Relaxed structures from a DFT study of an adlayer of Cp on Co/Si-terminated CoSi2(110)

They can include metastable forms and reference structures, such as a clean host or a free molecule. Learned potentials proposed many of the starting structures, and made any amorphous part.

A slab (C25Co30H25Si60), relaxed in rev-vdW-DF2 with the first 54 atoms held:
140
Lattice="11.3475 0 0 -3.7825 10.6985 0 0 0 25" pbc="T T F"
Co 0 0 6
Si 6.935 0.446 6
Si 9.456 1.337 6
Co 5.043 1.783 6
Si 0.63 2.229 6
Si 3.152 3.12 6
Co -1.261 3.566 6
Si 5.674 4.012 6
Si 8.195 4.904 6
Co 3.783 5.349 6
Si -0.63 5.795 6
Si 1.891 6.687 6
Co -2.522 7.132 6
Si 4.413 7.578 6
Si 6.935 8.47 6
Co 2.522 8.915 6
Si -1.891 9.361 6
Si 0.63 10.253 6
Si 1.261 0.446 7.891
Co 8.195 0.892 7.891
Si 3.783 1.337 7.891
Si 6.304 2.229 7.891
Co 1.891 2.675 7.891
Si 8.826 3.12 7.891
Si 0 4.012 7.891
Co 6.935 4.458 7.891
Si 2.522 4.904 7.891
Si 5.043 5.795 7.891
Co 0.63 6.241 7.891
Si 7.565 6.687 7.891
Si -1.261 7.578 7.891
Co 5.674 8.024 7.891
Si 1.261 8.47 7.891
Si 3.782 9.361 7.891
Co -0.63 9.807 7.891
Si 6.304 10.253 7.891
Co 0 0 9.783
Si 6.935 0.446 9.783
Si 9.456 1.337 9.783
Co 5.043 1.783 9.783
Si 0.63 2.229 9.783
Si 3.152 3.12 9.783
Co -1.261 3.566 9.783
Si 5.674 4.012 9.783
Si 8.195 4.904 9.783
Co 3.783 5.349 9.783
Si -0.63 5.795 9.783
Si 1.891 6.687 9.783
Co -2.522 7.132 9.783
Si 4.413 7.578 9.783
Si 6.935 8.47 9.783
Co 2.522 8.915 9.783
Si -1.891 9.361 9.783
Si 0.63 10.253 9.783
Si 1.178 8.418 11.501
Si 1.277 0.449 11.612
Si 2.513 4.923 11.632
Co 0.601 6.228 11.6
Co 8.158 0.869 11.74
Si 3.794 1.331 11.652
Si 6.309 2.246 11.693
Co 1.878 2.681 11.734
Si 8.866 3.108 11.698
Si -0.03 3.998 11.703
Co 6.981 4.489 11.668
Si 5.028 5.809 11.701
Si 7.584 6.723 11.704
Si -1.307 7.538 11.71
Co 5.615 8.032 11.739
Si 3.659 9.336 11.726
Si 6.286 10.245 11.69
Co -0.602 9.799 11.809
Si 3.279 3.204 13.334
Si 8.305 4.923 13.434
Si -2.072 9.311 13.401
Si 6.8 0.258 13.54
Si 9.477 1.399 13.53
Si 0.558 2.127 13.508
Si 5.773 4.105 13.469
Si -0.545 5.783 13.512
Si 1.884 6.502 13.488
Si 4.116 7.68 13.539
Co 2.007 8.752 13.451
Co 7.564 10.661 13.512
Co 5.056 1.924 13.584
Co 3.783 5.351 13.625
Si 6.944 8.378 13.555
Co -1.176 3.618 13.684
Co -2.463 7.109 13.737
Si 0.616 10.508 13.668
H -0.009 7.939 14.672
C 4.517 8.816 15.071
C 4.047 10.334 15.077
C 9.1 0.483 15.212
C 0.607 8.646 15.238
C 6.035 8.83 15.19
C 6.509 10.255 15.243
C 3.902 2.626 15.309
C 3.392 4.078 15.31
C 5.338 2.667 15.498
C 5.761 4.099 15.462
C 4.531 4.948 15.513
H -0.981 10.224 15.523
C 0.097 10.006 15.574
H 3.248 1.861 15.728
H 9.632 3.405 15.72
H 2.403 4.282 15.72
C -0.624 3.569 15.828
H -1.321 7.183 15.761
H 6.641 4.42 16.013
C -2.38 7.324 15.978
H 6.404 8.201 16.009
H 4.082 8.317 15.953
H 7.277 10.426 16.006
H 3.398 10.484 15.953
H 9.068 1.195 16.054
H 5.9 1.923 16.066
H 4.509 5.863 16.109
H 0.068 1.432 16.152
H 8.347 5.179 16.229
C 1.547 8.296 16.223
H 2.059 7.335 16.279
C 0.207 2.485 16.352
C -0.164 4.755 16.524
H -0.626 5.732 16.481
C 8.217 6.21 16.543
H -2.226 9.44 16.793
C 0.791 10.376 16.787
C -2.681 8.456 16.851
C 1.657 9.36 17.156
H 4.401 0.595 17.348
C 1.099 3.003 17.273
C 0.873 4.413 17.375
C 7.465 6.657 17.608
H 1.833 2.433 17.842
C 7.772 8.053 17.815
H 1.401 5.097 18.039
H 2.311 9.366 18.028
H 6.802 6.055 18.229
H 7.367 8.675 18.613

A slab (C25Co30H25Si60), relaxed in rev-vdW-DF2 with the first 54 atoms held:
140
Lattice="11.3475 0 0 -3.7825 10.6985 0 0 0 25" pbc="T T F"
Co 0 0 6
Si 6.935 0.446 6
Si 9.456 1.337 6
Co 5.043 1.783 6
Si 0.63 2.229 6
Si 3.152 3.12 6
Co -1.261 3.566 6
Si 5.674 4.012 6
Si 8.195 4.904 6
Co 3.783 5.349 6
Si -0.63 5.795 6
Si 1.891 6.687 6
Co -2.522 7.132 6
Si 4.413 7.578 6
Si 6.935 8.47 6
Co 2.522 8.915 6
Si -1.891 9.361 6
Si 0.63 10.253 6
Si 1.261 0.446 7.891
Co 8.195 0.892 7.891
Si 3.783 1.337 7.891
Si 6.304 2.229 7.891
Co 1.891 2.675 7.891
Si 8.826 3.12 7.891
Si 0 4.012 7.891
Co 6.935 4.458 7.891
Si 2.522 4.904 7.891
Si 5.043 5.795 7.891
Co 0.63 6.241 7.891
Si 7.565 6.687 7.891
Si -1.261 7.578 7.891
Co 5.674 8.024 7.891
Si 1.261 8.47 7.891
Si 3.782 9.361 7.891
Co -0.63 9.807 7.891
Si 6.304 10.253 7.891
Co 0 0 9.783
Si 6.935 0.446 9.783
Si 9.456 1.337 9.783
Co 5.043 1.783 9.783
Si 0.63 2.229 9.783
Si 3.152 3.12 9.783
Co -1.261 3.566 9.783
Si 5.674 4.012 9.783
Si 8.195 4.904 9.783
Co 3.783 5.349 9.783
Si -0.63 5.795 9.783
Si 1.891 6.687 9.783
Co -2.522 7.132 9.783
Si 4.413 7.578 9.783
Si 6.935 8.47 9.783
Co 2.522 8.915 9.783
Si -1.891 9.361 9.783
Si 0.63 10.253 9.783
Si 1.251 0.44 11.642
Si 3.732 1.312 11.61
Si 6.32 2.261 11.605
Co 0.643 6.268 11.598
Si 3.813 9.384 11.622
Si 6.277 10.235 11.629
Co 8.211 0.917 11.714
Co 1.833 2.676 11.734
Si 8.89 3.147 11.72
Si -0.018 4.04 11.698
Co 6.962 4.471 11.743
Si 2.528 4.926 11.691
Si 5.046 5.733 11.655
Si 7.613 6.698 11.707
Si -1.296 7.553 11.693
Co 5.681 7.989 11.683
Si 1.325 8.491 11.763
Co -0.614 9.771 11.753
Si 4.34 7.484 13.347
Si -2.099 9.324 13.346
Si 6.804 0.461 13.394
Co 5.005 1.727 13.415
Si 3.27 3.141 13.368
Si 5.634 3.902 13.5
Si 8.318 4.935 13.454
Si -0.567 5.946 13.47
Si 1.867 6.682 13.519
Co 7.432 10.596 13.494
Si 9.416 1.455 13.598
Si 0.54 2.079 13.56
Si 6.872 8.346 13.591
Co 2.739 8.942 13.645
Si 0.688 10.193 13.635
Co -1.16 3.695 13.709
Co 3.793 5.361 13.658
Co -2.515 7.147 13.788
H 1.118 4.586 14.938
C 8.789 0.386 15.14
C 4.208 8.745 15.105
C 3.749 10.196 15.086
C 6.211 10.155 15.069
C 0.46 3.756 15.206
H 5.91 6.211 15.214
C 5.727 8.72 15.16
C 5.271 5.334 15.307
H -0.708 9.061 15.252
C 1.048 2.417 15.502
C 5.909 3.995 15.499
C 0.25 9.557 15.504
H 2.135 2.327 15.573
H 6.982 3.911 15.689
H 7.008 10.37 15.797
C -0.763 3.854 15.927
C 3.978 5.28 15.912
H -1.33 7.078 15.877
H 3.745 8.151 15.901
H 3.028 10.427 15.88
H 8.763 1.011 16.045
C -2.4 7.302 15.999
H 1.307 7.595 15.97
H 6.096 8.175 16.042
H -1.27 4.791 16.141
H 3.302 0.906 16.157
H 3.376 6.145 16.182
C 4.976 3.243 16.326
C 1.087 8.612 16.287
C 3.878 0.02 16.407
H 8.156 5.231 16.452
H -2.22 9.507 16.543
C 0.205 1.858 16.55
C 3.856 4 16.567
H 5.159 2.228 16.666
C 8.134 6.293 16.675
C -2.701 8.547 16.718
C -0.866 2.685 16.77
H 0.406 0.916 17.06
H 2.992 3.695 17.157
H 9.68 2.516 17.49
C 1.399 9.179 17.489
C 0.801 10.497 17.555
C 7.381 6.886 17.658
C 7.716 8.293 17.694
H 6.668 6.384 18.313
H 1.975 8.711 18.288
H 4.668 0.483 18.4
H 7.299 9.022 18.39

A slab (C25Co30H25Si60), relaxed in rev-vdW-DF2 with the first 54 atoms held:
140
Lattice="11.3475 0 0 -3.7825 10.6985 0 0 0 25" pbc="T T F"
Co 0 0 6
Si 6.935 0.446 6
Si 9.456 1.337 6
Co 5.043 1.783 6
Si 0.63 2.229 6
Si 3.152 3.12 6
Co -1.261 3.566 6
Si 5.674 4.012 6
Si 8.195 4.904 6
Co 3.783 5.349 6
Si -0.63 5.795 6
Si 1.891 6.687 6
Co -2.522 7.132 6
Si 4.413 7.578 6
Si 6.935 8.47 6
Co 2.522 8.915 6
Si -1.891 9.361 6
Si 0.63 10.253 6
Si 1.261 0.446 7.891
Co 8.195 0.892 7.891
Si 3.783 1.337 7.891
Si 6.304 2.229 7.891
Co 1.891 2.675 7.891
Si 8.826 3.12 7.891
Si 0 4.012 7.891
Co 6.935 4.458 7.891
Si 2.522 4.904 7.891
Si 5.043 5.795 7.891
Co 0.63 6.241 7.891
Si 7.565 6.687 7.891
Si -1.261 7.578 7.891
Co 5.674 8.024 7.891
Si 1.261 8.47 7.891
Si 3.782 9.361 7.891
Co -0.63 9.807 7.891
Si 6.304 10.253 7.891
Co 0 0 9.783
Si 6.935 0.446 9.783
Si 9.456 1.337 9.783
Co 5.043 1.783 9.783
Si 0.63 2.229 9.783
Si 3.152 3.12 9.783
Co -1.261 3.566 9.783
Si 5.674 4.012 9.783
Si 8.195 4.904 9.783
Co 3.783 5.349 9.783
Si -0.63 5.795 9.783
Si 1.891 6.687 9.783
Co -2.522 7.132 9.783
Si 4.413 7.578 9.783
Si 6.935 8.47 9.783
Co 2.522 8.915 9.783
Si -1.891 9.361 9.783
Si 0.63 10.253 9.783
Si 1.252 0.416 11.65
Si 3.769 1.296 11.64
Si 6.278 2.265 11.641
Si 2.498 4.926 11.632
Si 3.828 9.372 11.608
Si 6.284 10.258 11.644
Co 8.163 0.908 11.695
Co 1.851 2.669 11.717
Si 8.874 3.126 11.697
Si -0.033 4.018 11.71
Co 6.975 4.47 11.685
Si 5.048 5.764 11.651
Co 0.624 6.287 11.693
Si 7.614 6.694 11.697
Si -1.313 7.553 11.716
Co 5.684 8.009 11.665
Si 1.336 8.519 11.754
Co -0.59 9.773 11.783
Si 3.254 3.177 13.303
Si 6.771 0.502 13.393
Si 2.008 6.742 13.428
Si -2.026 9.311 13.404
Si 9.408 1.353 13.537
Si 0.521 2.073 13.481
Si 5.742 4.039 13.473
Si 8.267 4.901 13.473
Si -0.654 5.776 13.489
Si 4.496 7.458 13.486
Co 7.497 10.578 13.525
Co 5.008 1.833 13.564
Co 3.78 5.346 13.61
Si 6.882 8.37 13.551
Co 2.789 8.969 13.604
Co -1.21 3.569 13.705
Si 0.713 10.244 13.679
Co 8.793 7.127 13.759
C 8.896 0.247 15.095
C 6.235 9.899 15.05
C 3.778 10.185 15.08
C 3.798 2.555 15.246
C 3.27 4.01 15.241
H 0.3 7.444 15.207
C 5.595 8.513 15.16
C 4.096 8.718 15.157
C 5.231 2.621 15.474
C 5.639 4.064 15.453
C 4.389 4.892 15.514
H -0.86 9.843 15.524
H 2.261 4.195 15.611
C 0.239 9.689 15.585
H 3.137 1.79 15.653
H -1.504 7.194 15.768
C 0.599 8.271 15.846
H 7.005 9.994 15.83
H 9.324 3.226 15.932
C -0.937 3.384 15.866
H 3.553 8.13 15.907
H 3.07 10.501 15.86
H 8.957 0.859 16.012
H 6.495 4.377 16.047
C -2.573 7.316 15.966
H 5.97 7.865 15.964
H 5.785 1.903 16.076
H -0.213 1.242 16.158
H 4.317 5.756 16.179
C -0.066 2.3 16.34
H 8.196 5.171 16.3
C -0.396 4.582 16.502
H -0.863 5.56 16.484
C 8.053 6.21 16.581
H -2.473 9.471 16.678
C -2.913 8.48 16.781
C 0.784 10.393 16.777
H 4.402 0.742 17.011
C 1.304 8.175 17.011
C 0.908 2.826 17.164
C 0.708 4.243 17.258
H 1.697 7.255 17.445
C 7.286 6.684 17.622
C 1.402 9.492 17.597
H 1.692 2.26 17.668
C 7.545 8.099 17.76
H 1.313 4.927 17.854
H 6.638 6.093 18.269
H 7.119 8.746 18.527
H 1.863 9.719 18.558

A slab (C25Co30H25Si60), relaxed in rev-vdW-DF2 with the first 54 atoms held:
140
Lattice="11.3475 0 0 -3.7825 10.6985 0 0 0 25" pbc="T T F"
Co 0 0 6
Si 6.935 0.446 6
Si 9.456 1.337 6
Co 5.043 1.783 6
Si 0.63 2.229 6
Si 3.152 3.12 6
Co -1.261 3.566 6
Si 5.674 4.012 6
Si 8.195 4.904 6
Co 3.783 5.349 6
Si -0.63 5.795 6
Si 1.891 6.687 6
Co -2.522 7.132 6
Si 4.413 7.578 6
Si 6.935 8.47 6
Co 2.522 8.915 6
Si -1.891 9.361 6
Si 0.63 10.253 6
Si 1.261 0.446 7.891
Co 8.195 0.892 7.891
Si 3.783 1.337 7.891
Si 6.304 2.229 7.891
Co 1.891 2.675 7.891
Si 8.826 3.12 7.891
Si 0 4.012 7.891
Co 6.935 4.458 7.891
Si 2.522 4.904 7.891
Si 5.043 5.795 7.891
Co 0.63 6.241 7.891
Si 7.565 6.687 7.891
Si -1.261 7.578 7.891
Co 5.674 8.024 7.891
Si 1.261 8.47 7.891
Si 3.782 9.361 7.891
Co -0.63 9.807 7.891
Si 6.304 10.253 7.891
Co 0 0 9.783
Si 6.935 0.446 9.783
Si 9.456 1.337 9.783
Co 5.043 1.783 9.783
Si 0.63 2.229 9.783
Si 3.152 3.12 9.783
Co -1.261 3.566 9.783
Si 5.674 4.012 9.783
Si 8.195 4.904 9.783
Co 3.783 5.349 9.783
Si -0.63 5.795 9.783
Si 1.891 6.687 9.783
Co -2.522 7.132 9.783
Si 4.413 7.578 9.783
Si 6.935 8.47 9.783
Co 2.522 8.915 9.783
Si -1.891 9.361 9.783
Si 0.63 10.253 9.783
Si 1.178 8.418 11.5
Si 1.276 0.449 11.612
Si 2.514 4.923 11.633
Co 0.602 6.228 11.601
Co 8.158 0.869 11.74
Si 3.794 1.331 11.652
Si 6.309 2.246 11.693
Co 1.879 2.681 11.734
Si 8.867 3.108 11.698
Si -0.03 3.998 11.703
Co 6.982 4.489 11.668
Si 5.029 5.809 11.701
Si 7.584 6.723 11.704
Si -1.306 7.538 11.71
Co 5.615 8.032 11.739
Si 3.66 9.336 11.726
Si 6.286 10.245 11.691
Co -0.602 9.799 11.808
Si 3.28 3.204 13.336
Si 8.306 4.923 13.434
Si -2.072 9.311 13.401
Si 6.8 0.256 13.541
Si 9.477 1.399 13.531
Si 0.559 2.127 13.509
Si 5.774 4.104 13.468
Si -0.546 5.782 13.512
Si 1.886 6.501 13.488
Si 4.116 7.68 13.539
Co 2.007 8.75 13.45
Co 7.565 10.662 13.513
Co 5.057 1.923 13.584
Co 3.785 5.35 13.625
Si 6.944 8.378 13.556
Co -1.175 3.617 13.684
Co -2.462 7.11 13.736
Si 0.615 10.508 13.667
H -0.009 7.939 14.666
C 4.517 8.815 15.071
C 4.047 10.332 15.077
C 9.1 0.482 15.212
C 0.605 8.646 15.234
C 6.035 8.829 15.191
C 6.509 10.254 15.245
C 3.905 2.628 15.312
C 3.399 4.081 15.314
C 5.342 2.666 15.499
C 5.768 4.096 15.46
C 4.54 4.948 15.512
H -0.986 10.219 15.515
C 0.092 10.004 15.57
H 3.251 1.865 15.731
H 9.631 3.403 15.732
H 2.412 4.287 15.725
C -0.625 3.568 15.83
H -1.317 7.19 15.763
H 6.651 4.415 16.01
C -2.378 7.327 15.974
H 6.404 8.2 16.01
H 4.083 8.316 15.953
H 7.277 10.426 16.008
H 3.399 10.483 15.954
H 9.068 1.193 16.054
H 5.903 1.921 16.067
H 4.523 5.866 16.105
H 0.072 1.433 16.159
H 8.354 5.181 16.221
C 1.543 8.296 16.22
H 2.058 7.337 16.277
C 0.209 2.486 16.357
C -0.163 4.756 16.522
H -0.626 5.733 16.477
C 8.223 6.21 16.54
H -2.227 9.443 16.794
C 0.781 10.375 16.785
C -2.68 8.457 16.851
C 1.649 9.36 17.155
H 4.389 0.593 17.345
C 1.101 3.007 17.275
C 0.874 4.418 17.373
C 7.472 6.654 17.606
H 1.836 2.44 17.845
C 7.775 8.05 17.816
H 1.404 5.104 18.034
H 2.303 9.368 18.027
H 6.811 6.049 18.227
H 7.37 8.669 18.615

A slab (C30Co30H30Si60), relaxed in rev-vdW-DF2 with the first 54 atoms held:
150
Lattice="11.3475 0 0 -3.7825 10.6985 0 0 0 25" pbc="T T F"
Co 0 0 6
Si 6.935 0.446 6
Si 9.456 1.337 6
Co 5.043 1.783 6
Si 0.63 2.229 6
Si 3.152 3.12 6
Co -1.261 3.566 6
Si 5.674 4.012 6
Si 8.195 4.904 6
Co 3.783 5.349 6
Si -0.63 5.795 6
Si 1.891 6.687 6
Co -2.522 7.132 6
Si 4.413 7.578 6
Si 6.935 8.47 6
Co 2.522 8.915 6
Si -1.891 9.361 6
Si 0.63 10.253 6
Si 1.261 0.446 7.891
Co 8.195 0.892 7.891
Si 3.783 1.337 7.891
Si 6.304 2.229 7.891
Co 1.891 2.675 7.891
Si 8.826 3.12 7.891
Si 0 4.012 7.891
Co 6.935 4.458 7.891
Si 2.522 4.904 7.891
Si 5.043 5.795 7.891
Co 0.63 6.241 7.891
Si 7.565 6.687 7.891
Si -1.261 7.578 7.891
Co 5.674 8.024 7.891
Si 1.261 8.47 7.891
Si 3.782 9.361 7.891
Co -0.63 9.807 7.891
Si 6.304 10.253 7.891
Co 0 0 9.783
Si 6.935 0.446 9.783
Si 9.456 1.337 9.783
Co 5.043 1.783 9.783
Si 0.63 2.229 9.783
Si 3.152 3.12 9.783
Co -1.261 3.566 9.783
Si 5.674 4.012 9.783
Si 8.195 4.904 9.783
Co 3.783 5.349 9.783
Si -0.63 5.795 9.783
Si 1.891 6.687 9.783
Co -2.522 7.132 9.783
Si 4.413 7.578 9.783
Si 6.935 8.47 9.783
Co 2.522 8.915 9.783
Si -1.891 9.361 9.783
Si 0.63 10.253 9.783
Si 1.239 0.422 11.627
Si 3.779 1.343 11.623
Si -0.004 4.022 11.608
Si 1.253 8.445 11.593
Si 3.861 9.364 11.556
Co 1.945 2.729 11.665
Si 8.803 3.142 11.651
Si 2.542 4.944 11.68
Si 4.999 5.761 11.67
Co 0.62 6.223 11.711
Si -1.234 7.559 11.676
Co 5.762 8.007 11.673
Co -0.641 9.804 11.706
Si 6.325 10.243 11.68
Co 8.132 0.875 11.815
Si 6.253 2.201 11.753
Co 6.894 4.446 11.79
Si 7.683 6.674 11.805
Si 9.591 1.406 13.328
Si 0.585 2.211 13.318
Si 0.86 10.254 13.293
Si 1.974 6.787 13.36
Si 4.392 7.591 13.387
Co 2.643 8.941 13.38
H 2.422 1.077 13.512
Co -1.177 3.505 13.521
H 6.187 6.282 13.547
Co 4.854 1.719 13.638
Si 3.072 3.37 13.607
Si 5.543 3.885 13.609
Si 8.35 4.875 13.555
Si -0.566 5.677 13.623
Si 7.069 8.519 13.561
Si -1.913 9.364 13.559
Co -0.004 0.05 13.664
Co -2.331 7.158 13.767
Si 6.893 0.47 13.861
Co 3.689 5.487 13.876
C 1.823 1.091 14.444
C 5.607 6.404 14.483
C -1.349 10.516 15.014
C 3.883 0.311 15.124
C 2.492 2.309 15.118
C 5.984 5.053 15.11
C 6.447 7.513 15.125
H 0.763 8.521 15.084
H 5.221 10.49 15.075
C 9.82 0.509 15.158
H -1.571 7.601 15.151
C 9.578 2.021 15.347
C 7.491 5.255 15.263
C -0.685 6.775 15.263
C 3.866 1.76 15.403
C 7.735 6.77 15.387
H 8.563 2.359 15.566
C 0.388 7.711 15.7
H 1.958 5.327 15.78
H 0.705 10.412 15.816
C 6.903 0.662 15.91
H 1.952 2.798 15.932
H 5.894 0.233 15.957
C 10.952 0.165 15.967
H 5.47 4.805 16.047
H 3.299 7.672 15.958
H 5.997 8.033 15.984
H -1.699 10.182 16.005
H 7.918 4.658 16.082
C 3.011 5.433 16.065
H 4.45 2.167 16.231
C -0.708 2.422 16.247
H 6.345 2.856 16.249
H 8.255 7.081 16.302
H 7.405 9.844 16.27
H -1.635 5.14 16.527
C -0.919 5.951 16.473
C 3.504 6.747 16.494
C 0.044 1.33 16.644
C 6.835 1.968 16.636
H -0.572 3.437 16.61
H 4.101 9.441 16.668
C 3.89 10.493 16.85
C 0.699 7.473 17.013
C 3.475 4.526 17.125
H 3.202 3.483 17.242
H 0.866 1.361 17.359
C -0.091 6.365 17.48
C 4.254 6.619 17.634
H 1.432 8.016 17.606
C 7.441 1.842 17.849
C 7.962 0.495 17.981
C 4.212 5.234 18.043
H 4.776 7.419 18.16
H -0.023 5.921 18.472
H 7.53 2.625 18.602
H 8.479 0.106 18.858
H 4.666 4.826 18.946

A slab (C30Co30H30Si60), relaxed in rev-vdW-DF2 with the first 54 atoms held:
150
Lattice="11.3475 0 0 -3.7825 10.6985 0 0 0 25" pbc="T T F"
Co 0 0 6
Si 6.935 0.446 6
Si 9.456 1.337 6
Co 5.043 1.783 6
Si 0.63 2.229 6
Si 3.152 3.12 6
Co -1.261 3.566 6
Si 5.674 4.012 6
Si 8.195 4.904 6
Co 3.783 5.349 6
Si -0.63 5.795 6
Si 1.891 6.687 6
Co -2.522 7.132 6
Si 4.413 7.578 6
Si 6.935 8.47 6
Co 2.522 8.915 6
Si -1.891 9.361 6
Si 0.63 10.253 6
Si 1.261 0.446 7.891
Co 8.195 0.892 7.891
Si 3.783 1.337 7.891
Si 6.304 2.229 7.891
Co 1.891 2.675 7.891
Si 8.826 3.12 7.891
Si 0 4.012 7.891
Co 6.935 4.458 7.891
Si 2.522 4.904 7.891
Si 5.043 5.795 7.891
Co 0.63 6.241 7.891
Si 7.565 6.687 7.891
Si -1.261 7.578 7.891
Co 5.674 8.024 7.891
Si 1.261 8.47 7.891
Si 3.782 9.361 7.891
Co -0.63 9.807 7.891
Si 6.304 10.253 7.891
Co 0 0 9.783
Si 6.935 0.446 9.783
Si 9.456 1.337 9.783
Co 5.043 1.783 9.783
Si 0.63 2.229 9.783
Si 3.152 3.12 9.783
Co -1.261 3.566 9.783
Si 5.674 4.012 9.783
Si 8.195 4.904 9.783
Co 3.783 5.349 9.783
Si -0.63 5.795 9.783
Si 1.891 6.687 9.783
Co -2.522 7.132 9.783
Si 4.413 7.578 9.783
Si 6.935 8.47 9.783
Co 2.522 8.915 9.783
Si -1.891 9.361 9.783
Si 0.63 10.253 9.783
Si 3.779 1.327 11.624
Si 8.794 3.127 11.617
Si 0.034 4 11.559
Si 1.224 8.427 11.576
Si 3.848 9.375 11.596
Si 1.224 0.432 11.671
Co 8.176 0.877 11.732
Si 6.281 2.207 11.731
Co 1.954 2.702 11.695
Si 2.549 4.928 11.684
Si 5.011 5.77 11.653
Co 0.613 6.205 11.69
Si -1.25 7.557 11.691
Co 5.767 8.041 11.699
Co -0.664 9.807 11.71
Si 6.348 10.264 11.728
Co 6.898 4.457 11.777
Si 7.667 6.699 11.816
Si 0.83 10.219 13.317
Si 9.561 1.418 13.353
Si 0.575 2.247 13.376
Co -1.18 3.556 13.401
Si 1.92 6.717 13.388
Si 4.368 7.544 13.357
Co 2.566 8.851 13.379
Si 6.907 0.389 13.615
H 2.41 1.048 13.564
Co 4.886 1.71 13.604
Si 5.542 3.893 13.568
Si 8.334 4.876 13.55
Si -0.596 5.724 13.588
H 6.171 6.301 13.554
Si 7.016 8.602 13.648
Si -1.878 9.377 13.601
Si 3.043 3.335 13.655
Co -2.382 7.195 13.792
Co 0.014 0.132 13.9
Co 3.667 5.452 13.922
C 1.861 1.001 14.529
C 5.58 6.407 14.486
C 4.029 0.372 15.123
C 5.957 5.036 15.089
C -1.179 10.475 15.056
C 2.464 2.254 15.182
C 6.404 7.503 15.154
C 7.462 5.255 15.261
C -0.706 6.694 15.293
H -1.624 7.461 15.258
H 8.533 0.261 15.363
C 3.894 1.82 15.368
H 7.875 2.831 15.393
C 7.696 6.76 15.399
H 0.628 8.541 15.369
C 7.492 0.609 15.5
H 1.941 5.286 15.817
H 0.983 10.594 15.784
C 0.304 7.633 15.863
H 3.271 7.649 15.931
H 6.096 10.124 15.862
C 7.444 2.015 15.964
H 1.925 2.688 16.031
H 5.449 4.751 16.018
H 5.953 7.992 16.029
H -1.477 10.1 16.046
C 7.05 10.639 16.019
H 10.189 2.126 16.126
H 4.535 2.318 16.1
H 7.885 4.684 16.096
C 3.001 5.408 16.067
H -1.496 4.794 16.293
H 8.213 7.035 16.326
C -0.891 5.691 16.381
C 3.477 6.736 16.486
C 10.774 1.317 16.559
H 2.981 9.462 16.635
C 3.068 10.546 16.603
H 8.099 8.853 16.968
C -3.445 9.922 16.984
C 3.478 4.519 17.142
C 0.61 7.245 17.138
C 6.826 2.072 17.177
H 3.212 3.476 17.271
C -0.097 6.025 17.441
C 6.475 0.723 17.582
C 4.222 6.632 17.629
C 0.223 1.406 17.668
H 6.632 2.973 17.761
H 1.294 7.752 17.814
C 0.773 0.097 17.946
C 4.196 5.25 18.054
H 4.731 7.447 18.145
H 0.398 2.305 18.26
H 0.012 5.449 18.359
H 5.995 0.458 18.524
H -2.372 10.546 18.795
H 4.644 4.864 18.97
